Relaxed structures: Pm-3m KZnF3(110) on I-42d MgGeAs2(110)

2 cells of KZnF3(110) on 1 of MgGeAs2(110), with [1-11] along [1-11]; the film is strained by +4.2% and −3.0% in the plane and +0.1% along its normal. The learned potential PET-MAD placed the film on the substrate, for up to three pairs of terminations. DFT then relaxed up to 6 Å on each side of the interface, with the rest of the substrate held and the rest of the film rigid, and the same atoms of each slab alone.

The interface (22 As, 42 F, 11 Ge, 14 K, 11 Mg and 14 Zn atoms), relaxed in r2SCAN+rVV10:
114
Lattice="6.9503 0 0 -1.8666 6.695 0 0 0 56" pbc="T T F"
As 2.468 0.635 6.763
As 5.219 4.189 7.134
Mg 2.816 3.087 7.538
Ge -1.378 6.536 7.629
As 5.889 0.876 9.141
Mg 3.424 0.009 9.16
Ge -0.911 3.312 9.256
As 1.388 4.115 9.424
As 4.881 4.086 11.276
Ge 2.564 3.351 11.402
Mg 5.074 6.686 11.392
As 2.451 0.913 11.46
As 1.503 4.267 13.386
Ge 3.475 0 13.49
Mg -0.933 3.348 13.49
As 5.785 0.754 13.594
As 2.31 0.754 15.488
Ge 0 0 15.592
Mg 2.542 3.348 15.592
As 4.978 4.267 15.696
As 5.911 0.92 17.59
Mg 3.475 0 17.693
Ge -0.933 3.348 17.693
As 1.377 4.102 17.797
As 4.852 4.102 19.691
Mg 0 0 19.795
Ge 2.542 3.348 19.795
As 2.436 0.92 19.899
As 1.503 4.267 21.793
Ge 3.475 0 21.896
Mg -0.933 3.348 21.896
As 5.785 0.754 22
As 2.326 0.738 23.941
Mg 2.627 3.317 23.899
Ge 0.003 0.003 23.998
As 5.03 4.273 24.138
As 5.922 0.96 25.984
As 1.471 4.218 26.012
Ge -0.813 3.385 26.123
Mg 3.458 0.107 26.28
Ge 2.712 3.277 27.837
Mg 5.065 6.621 28.142
As 5.065 3.941 28.232
As 2.382 1.024 28.548
F 1.771 4.088 29.159
F 3.893 6.452 29.66
Zn 2.494 1.858 30.789
Zn 4.862 5.171 30.889
K 5.923 1.879 31.039
F 3.701 3.537 31.092
F -0.8 6.67 31.147
K 1.486 5.357 31.155
F 1.317 2.659 32.198
F 3.545 1.048 32.311
F -0.882 4.252 32.258
F 3.816 5.957 32.424
Zn 0.222 3.495 33.721
K 1.12 0.143 33.774
Zn 4.611 0.182 33.768
F 5.911 1.835 33.786
K 3.687 3.515 33.779
F 1.445 5.173 33.808
F 3.51 0.995 35.172
F 1.306 2.669 35.172
F -0.898 4.342 35.172
F 3.848 6.016 35.172
F 1.137 0.158 36.599
Zn 2.408 1.832 36.599
K 5.883 1.832 36.599
F 3.679 3.506 36.599
K 1.475 5.179 36.599
Zn 4.95 5.179 36.599
F 3.51 0.995 38.026
F 1.306 2.669 38.026
F -0.898 4.342 38.026
F 3.848 6.016 38.026
K 1.137 0.158 39.453
Zn 4.612 0.158 39.453
F 5.883 1.832 39.453
Zn 0.204 3.506 39.453
K 3.679 3.506 39.453
F 1.475 5.179 39.453
F 3.51 0.995 40.88
F 1.306 2.669 40.88
F -0.898 4.342 40.88
F 3.848 6.016 40.88
F 1.137 0.158 42.307
Zn 2.408 1.832 42.307
K 5.883 1.832 42.307
F 3.679 3.506 42.307
K 1.475 5.179 42.307
Zn 4.95 5.179 42.307
F 3.51 0.995 43.734
F 1.306 2.669 43.734
F -0.898 4.342 43.734
F 3.848 6.016 43.734
K 1.151 0.147 45.115
K 3.692 3.494 45.115
Zn 4.612 0.155 45.174
F 5.864 1.847 45.163
Zn 0.204 3.502 45.174
F 1.455 5.195 45.163
F 1.462 2.549 46.364
F 4.004 5.896 46.364
F 3.701 0.853 46.833
F -0.707 4.2 46.833
F 1.327 0.018 47.921
Zn 2.418 1.823 47.928
F 3.868 3.365 47.921
Zn 4.96 5.17 47.928
K 6.056 1.703 48.122
K 1.648 5.05 48.122
F 1.333 2.649 49.183
F 3.875 5.997 49.183

The strained slab of Pm-3m KZnF3(110) alone (42 F, 14 K and 14 Zn atoms), relaxed in r2SCAN+rVV10:
70
Lattice="6.9503 0 0 -1.8666 6.695 0 0 0 33.6" pbc="T T F"
F 1.33 2.659 7.072
F 3.872 6.007 7.071
K 6.047 1.716 8.122
K 1.638 5.064 8.122
F 1.321 0.028 8.332
Zn 2.414 1.834 8.327
F 3.863 3.376 8.332
Zn 4.956 5.181 8.327
F 3.696 0.861 9.415
F -0.713 4.209 9.415
F 1.456 2.563 9.888
F 3.998 5.91 9.888
K 1.145 0.161 11.14
Zn 4.607 0.167 11.076
F 5.857 1.861 11.089
Zn 0.199 3.515 11.076
K 3.687 3.508 11.14
F 1.448 5.208 11.089
F 3.505 1.007 12.517
F 1.301 2.681 12.517
F -0.904 4.354 12.517
F 3.842 6.028 12.517
F 1.132 0.17 13.944
Zn 2.403 1.844 13.944
K 5.878 1.844 13.944
F 3.674 3.518 13.944
K 1.469 5.191 13.944
Zn 4.944 5.191 13.944
F 3.505 1.007 15.372
F 1.301 2.681 15.372
F -0.904 4.354 15.372
F 3.842 6.028 15.372
K 1.132 0.17 16.799
Zn 4.607 0.17 16.799
F 5.878 1.844 16.799
Zn 0.198 3.518 16.799
K 3.674 3.518 16.799
F 1.469 5.191 16.799
F 3.505 1.007 18.226
F 1.301 2.681 18.226
F -0.904 4.354 18.226
F 3.842 6.028 18.226
F 1.132 0.17 19.653
Zn 2.403 1.844 19.653
K 5.878 1.844 19.653
F 3.674 3.518 19.653
K 1.469 5.191 19.653
Zn 4.944 5.191 19.653
F 3.505 1.007 21.08
F 1.301 2.681 21.08
F -0.904 4.354 21.08
F 3.842 6.028 21.08
K 1.145 0.159 22.46
Zn 4.607 0.167 22.52
F 5.858 1.859 22.508
Zn 0.198 3.514 22.52
K 3.687 3.506 22.46
F 1.45 5.207 22.508
F 1.456 2.561 23.71
F 3.998 5.908 23.71
F 3.696 0.865 24.179
F -0.713 4.212 24.179
F 1.321 0.029 25.267
Zn 2.412 1.835 25.274
F 3.863 3.377 25.267
Zn 4.954 5.182 25.274
K 6.051 1.715 25.468
K 1.642 5.062 25.468
F 1.327 2.661 26.529
F 3.869 6.008 26.529
